Relaxed structures: I41/amd Sn(101) on C2/m Pt3Si(11-1)

6 cells of Sn(101) on 4 of Pt3Si(11-1), with [010] along [101]; the film is strained by −3.4% and −5.0% in the plane and +4.9% along its normal. The learned potential PET-MAD placed the film on the substrate, for up to three pairs of terminations. DFT then relaxed up to 6 Å on each side of the interface, with the rest of the substrate held and the rest of the film rigid, and the same atoms of each slab alone.

The interface (Pt72Si24Sn60), relaxed in r2SCAN+rVV10:
156
Lattice="-2.8051 4.8663 0 -16.3476 -9.7327 0 0 0 40.32" pbc="T T F"
Pt -16.849 -4.43 7.009
Pt -11.359 -4.43 7.009
Pt -8.675 0.436 7.009
Pt -3.186 0.436 7.009
Pt -14.049 -5.106 7.228
Pt -11.364 -0.24 7.228
Pt -5.875 -0.24 7.228
Pt -3.191 4.627 7.228
Si -15.162 -7.251 7.275
Si -12.477 -2.385 7.275
Si -6.988 -2.385 7.275
Si -4.304 2.482 7.275
Pt -17.578 -7.247 7.465
Pt -14.894 -2.381 7.465
Pt -9.405 -2.381 7.465
Pt -6.72 2.485 7.465
Si -18.09 -5.421 9.077
Si -12.6 -5.421 9.077
Si -9.916 -0.555 9.077
Si -4.426 -0.555 9.077
Pt -15.751 -5.89 9.241
Pt -10.262 -5.891 9.241
Pt -7.577 -1.024 9.241
Pt -2.088 -1.024 9.241
Pt -14.041 -8.138 9.411
Pt -11.357 -3.272 9.411
Pt -5.868 -3.272 9.411
Pt -3.183 1.595 9.411
Pt -16.822 -8.467 9.914
Pt -14.137 -3.6 9.914
Pt -8.648 -3.6 9.914
Pt -5.963 1.266 9.914
Pt -13.621 -6.095 11.157
Pt -10.936 -1.229 11.157
Pt -5.447 -1.229 11.157
Pt -2.763 3.638 11.157
Pt -16.451 -6.396 11.774
Pt -10.961 -6.396 11.774
Pt -8.277 -1.529 11.774
Pt -2.787 -1.529 11.774
Si -15.238 -4.285 11.851
Si -9.749 -4.285 11.851
Si -7.065 0.581 11.851
Si -1.575 0.581 11.851
Pt -14.806 -8.689 11.965
Pt -12.122 -3.823 11.965
Pt -6.632 -3.823 11.965
Pt -3.948 1.043 11.965
Pt -12.749 -7.503 13.594
Pt -10.065 -2.637 13.594
Pt -4.575 -2.637 13.594
Pt -1.891 2.229 13.594
Si -15.122 -7.041 13.709
Pt -13.902 -4.927 13.735
Pt -8.422 -4.936 13.749
Si -12.437 -2.175 13.709
Si -6.948 -2.175 13.709
Pt -5.727 -0.059 13.744
Pt -0.24 -0.066 13.744
Si -4.263 2.692 13.709
Pt -16.732 -5.23 14.373
Pt -11.242 -5.218 14.385
Pt -8.563 -0.359 14.359
Pt -3.061 -0.367 14.383
Pt -16.211 -7.795 15.642
Pt -13.514 -2.915 15.636
Pt -8.06 -2.912 15.634
Pt -5.323 1.94 15.655
Pt -14.604 -5.577 16.244
Pt -16.27 -3.243 16.228
Pt -8.1 1.607 16.205
Pt -10.797 -3.241 16.286
Si -9.599 -1.121 16.344
Pt -11.932 -0.689 16.287
Pt -6.449 -0.736 16.251
Pt -2.598 1.588 16.291
Pt -3.711 4.136 16.276
Si -17.726 -6.02 16.375
Si -12.236 -6.015 16.383
Si -4.074 -1.174 16.366
Pt -12.856 -4.24 17.945
Pt -15.447 -9.052 17.979
Pt -7.274 -4.147 17.954
Pt -4.687 0.552 17.966
Si -15.222 -4.252 18.135
Si -7.068 0.585 18.125
Si -9.649 -4.224 18.172
Si -1.479 0.56 18.157
Pt -8.233 -1.497 18.338
Pt -16.289 -6.358 18.35
Pt -10.807 -6.343 18.386
Pt -5.412 3.306 18.357
Pt -5.317 -2.363 18.948
Pt -13.557 -7.254 19.008
Pt -11.031 -2.612 19.199
Pt -2.84 2.213 19.153
Sn -18.05 -5.325 20.339
Sn -12.434 -5.038 20.407
Sn -10.032 -0.339 20.356
Sn -4.367 -0.16 20.484
Sn -7.171 -1.678 20.905
Sn -4.607 3.152 21.005
Sn -15.275 -6.595 21.056
Sn -12.788 -1.781 21.147
Sn -1.32 1.289 21.185
Sn -15.254 -3.507 21.274
Sn -7.58 1.25 21.346
Sn -9.627 -3.403 21.437
Sn -17.26 -4.386 23.428
Sn -12.845 -5.198 23.559
Sn -5.943 2.279 23.575
Sn -11.483 -1.146 23.768
Sn -7.184 -1.827 23.859
Sn -1.903 1.589 23.947
Sn -15.684 -6.723 24.433
Sn -4.81 -0.291 24.488
Sn -9.031 0.364 24.539
Sn -10.418 -3.753 24.553
Sn -14.559 -2.922 24.557
Sn -3.576 3.846 24.576
Sn -13.974 -5.779 26.642
Sn -18.101 -4.968 26.642
Sn -8.525 -2.534 26.642
Sn -12.652 -1.723 26.642
Sn -3.076 0.71 26.642
Sn -7.203 1.521 26.642
Sn -16.976 -7.56 27.404
Sn -11.527 -4.316 27.404
Sn -15.654 -3.505 27.404
Sn -6.077 -1.071 27.404
Sn -10.205 -0.26 27.404
Sn -4.755 2.984 27.404
Sn -15.159 -6.524 29.499
Sn -9.71 -3.28 29.499
Sn -13.837 -2.469 29.499
Sn -4.26 -0.035 29.499
Sn -8.387 0.776 29.499
Sn -2.938 4.02 29.499
Sn -12.75 -5.083 30.477
Sn -16.877 -4.272 30.477
Sn -7.301 -1.839 30.477
Sn -11.428 -1.028 30.477
Sn -1.851 1.405 30.477
Sn -5.979 2.216 30.477
Sn -16.156 -7.13 32.391
Sn -10.707 -3.886 32.391
Sn -14.834 -3.075 32.391
Sn -5.258 -0.641 32.391
Sn -9.385 0.17 32.391
Sn -3.936 3.414 32.391
Sn -13.65 -5.63 33.37
Sn -17.777 -4.819 33.37
Sn -8.201 -2.386 33.37
Sn -12.328 -1.575 33.37
Sn -2.752 0.858 33.37
Sn -6.879 1.669 33.37

The strained slab of I41/amd Sn(101) alone (Sn60), relaxed in r2SCAN+rVV10:
60
Lattice="-2.8051 4.8663 0 -16.3476 -9.7327 0 0 0 25.92" pbc="T T F"
Sn -16.046 -3.703 6.632
Sn -17.384 -7.768 6.657
Sn -12.402 -4.801 6.653
Sn -6.677 -1.388 6.692
Sn -11.082 -0.746 6.683
Sn -5.223 2.741 6.701
Sn -9.225 -2.912 7.544
Sn -14.903 -6.284 7.61
Sn -13.521 -2.204 7.629
Sn -3.941 0.239 7.649
Sn -7.867 1.17 7.609
Sn -2.656 4.274 7.61
Sn -16.88 -4.216 9.522
Sn -12.745 -5.025 9.642
Sn -7.319 -1.795 9.643
Sn -1.873 1.454 9.579
Sn -11.413 -0.964 9.669
Sn -5.982 2.275 9.665
Sn -15.813 -6.846 10.492
Sn -10.332 -3.584 10.459
Sn -14.494 -2.794 10.497
Sn -4.91 -0.353 10.524
Sn -8.999 0.478 10.476
Sn -3.576 3.708 10.507
Sn -14.013 -5.782 12.608
Sn -18.14 -4.971 12.608
Sn -8.563 -2.538 12.608
Sn -12.69 -1.727 12.608
Sn -3.114 0.706 12.608
Sn -7.241 1.518 12.608
Sn -17.014 -7.563 13.37
Sn -11.565 -4.319 13.37
Sn -15.692 -3.508 13.37
Sn -6.116 -1.075 13.37
Sn -10.243 -0.264 13.37
Sn -4.794 2.98 13.37
Sn -15.197 -6.527 15.465
Sn -9.748 -3.283 15.465
Sn -13.875 -2.472 15.465
Sn -4.299 -0.039 15.465
Sn -8.426 0.772 15.465
Sn -2.977 4.017 15.465
Sn -12.788 -5.086 16.442
Sn -16.915 -4.275 16.442
Sn -7.339 -1.842 16.442
Sn -11.466 -1.031 16.442
Sn -1.89 1.402 16.442
Sn -6.017 2.213 16.442
Sn -16.195 -7.133 18.356
Sn -10.745 -3.889 18.356
Sn -14.873 -3.078 18.356
Sn -5.296 -0.645 18.356
Sn -9.423 0.166 18.356
Sn -3.974 3.411 18.356
Sn -13.688 -5.633 19.336
Sn -17.815 -4.822 19.336
Sn -8.239 -2.389 19.336
Sn -12.366 -1.578 19.336
Sn -2.79 0.855 19.336
Sn -6.917 1.666 19.336

The interface (Pt72Si24Sn60), relaxed in r2SCAN+rVV10:
156
Lattice="-2.8051 4.8663 0 -16.3476 -9.7327 0 0 0 40.32" pbc="T T F"
Pt -15.604 -9.183 7.127
Pt -12.92 -4.317 7.127
Pt -7.431 -4.317 7.127
Pt -4.746 0.55 7.127
Si -15.155 -3.844 7.261
Si -9.665 -3.844 7.261
Si -6.981 1.022 7.261
Si -1.492 1.022 7.261
Pt -16.518 -6.561 7.45
Pt -11.028 -6.561 7.45
Pt -8.344 -1.695 7.45
Pt -2.854 -1.695 7.45
Pt -13.814 -6.845 7.601
Pt -11.129 -1.979 7.601
Pt -5.64 -1.979 7.601
Pt -2.956 2.888 7.601
Pt -16.48 -4.413 9.127
Pt -10.991 -4.413 9.127
Pt -8.306 0.453 9.127
Pt -2.817 0.453 9.127
Si -15.272 -7.386 9.448
Si -12.587 -2.52 9.448
Si -7.098 -2.52 9.448
Si -4.413 2.346 9.448
Pt -16.425 -9.588 9.682
Pt -13.741 -4.721 9.682
Pt -8.251 -4.721 9.682
Pt -5.567 0.145 9.682
Pt -17.668 -7.046 9.943
Pt -12.179 -7.046 9.943
Pt -9.495 -2.18 9.943
Pt -4.005 -2.18 9.943
Pt -15.588 -5.887 11.385
Pt -10.098 -5.887 11.385
Pt -7.414 -1.021 11.385
Pt -1.925 -1.021 11.385
Pt -14.033 -8.165 11.637
Si -17.967 -5.397 11.635
Si -12.478 -5.397 11.635
Pt -11.348 -3.299 11.637
Pt -5.859 -3.298 11.637
Si -9.793 -0.531 11.635
Si -4.304 -0.531 11.635
Pt -3.175 1.568 11.637
Pt -16.811 -8.426 12.206
Pt -14.127 -3.56 12.206
Pt -8.637 -3.56 12.206
Pt -5.953 1.307 12.206
Pt -13.663 -6.13 13.491
Pt -10.979 -1.264 13.491
Pt -5.489 -1.264 13.491
Pt -2.805 3.602 13.491
Pt -8.268 -1.586 13.984
Pt -2.766 -1.589 13.998
Pt -16.437 -6.477 14.075
Si -15.209 -4.354 14.142
Si -9.756 -4.328 14.136
Si -7.085 0.525 14.108
Si -1.588 0.528 14.093
Pt -3.915 0.99 14.147
Pt -14.741 -8.749 14.152
Pt -10.92 -6.457 14.174
Pt -12.088 -3.858 14.19
Pt -6.628 -3.839 14.184
Pt -10.208 -2.559 15.814
Pt -4.673 -2.599 15.8
Pt -13.02 -7.389 15.898
Pt -2.244 2.332 15.912
Si -15.379 -7.346 16.11
Pt -0.168 0.256 16.08
Si -4.627 2.32 16.097
Pt -8.319 -4.668 16.182
Pt -13.795 -4.616 16.156
Si -12.603 -2.453 16.247
Si -7.089 -2.504 16.162
Pt -5.581 0.107 16.151
Pt -8.265 -0.426 16.402
Pt -2.804 -0.399 16.469
Pt -16.462 -5.246 16.567
Pt -11.002 -5.226 16.767
Si -12.885 -6.074 17.936
Si -18.317 -5.979 17.852
Pt -16.706 -7.616 18.19
Pt -8.569 -2.547 18.193
Si -9.882 -0.606 18.172
Pt -5.968 2.236 18.213
Pt -5.91 -3.31 18.279
Pt -14.059 -2.839 18.295
Si -4.327 -0.553 18.302
Pt -11.279 -2.874 18.358
Pt -14.039 -8.199 18.517
Pt -3.194 1.549 18.567
Pt -6.576 -0.469 18.774
Pt -1.149 -0.405 18.794
Pt -14.828 -5.359 18.95
Pt -9.212 -5.024 18.951
Sn -18.441 -4.69 20.65
Sn -12.97 -2.017 20.579
Sn -8 -2.03 20.717
Sn -7.473 1.44 20.66
Sn -4.753 2.677 20.662
Sn -16.408 -6.763 20.768
Sn -10.769 -3.89 20.916
Sn -15.638 -3.472 21.02
Sn -2.404 0.852 21.105
Sn -13.298 -5.422 21.197
Sn -10.273 -0.073 21.323
Sn -5.467 -0.689 21.45
Sn -15.061 -6.368 23.494
Sn -9.553 -3.123 23.558
Sn -13.529 -2.229 23.61
Sn -8.072 0.967 23.615
Sn -2.716 4.263 23.597
Sn -3.911 0.233 23.807
Sn -16.585 -4.01 24.402
Sn -7.012 -1.646 24.38
Sn -11.104 -0.772 24.404
Sn -12.487 -4.857 24.454
Sn -1.475 1.738 24.467
Sn -5.682 2.464 24.479
Sn -16.052 -6.979 26.527
Sn -10.603 -3.735 26.527
Sn -14.73 -2.924 26.527
Sn -5.154 -0.491 26.527
Sn -9.281 0.32 26.527
Sn -3.832 3.565 26.527
Sn -13.605 -5.516 27.289
Sn -17.732 -4.705 27.289
Sn -8.155 -2.272 27.289
Sn -12.283 -1.461 27.289
Sn -2.706 0.972 27.289
Sn -6.833 1.783 27.289
Sn -17.237 -7.724 29.384
Sn -11.787 -4.48 29.384
Sn -15.915 -3.669 29.384
Sn -6.338 -1.236 29.384
Sn -10.465 -0.425 29.384
Sn -5.016 2.82 29.384
Sn -14.828 -6.283 30.361
Sn -9.379 -3.039 30.361
Sn -13.506 -2.228 30.361
Sn -3.929 0.205 30.361
Sn -8.056 1.016 30.361
Sn -2.607 4.26 30.361
Sn -12.785 -5.086 32.276
Sn -16.912 -4.275 32.276
Sn -7.336 -1.842 32.276
Sn -11.463 -1.031 32.276
Sn -1.887 1.402 32.276
Sn -6.014 2.214 32.276
Sn -15.728 -6.83 33.255
Sn -10.279 -3.586 33.255
Sn -14.406 -2.775 33.255
Sn -4.829 -0.342 33.255
Sn -8.957 0.469 33.255
Sn -3.507 3.713 33.255
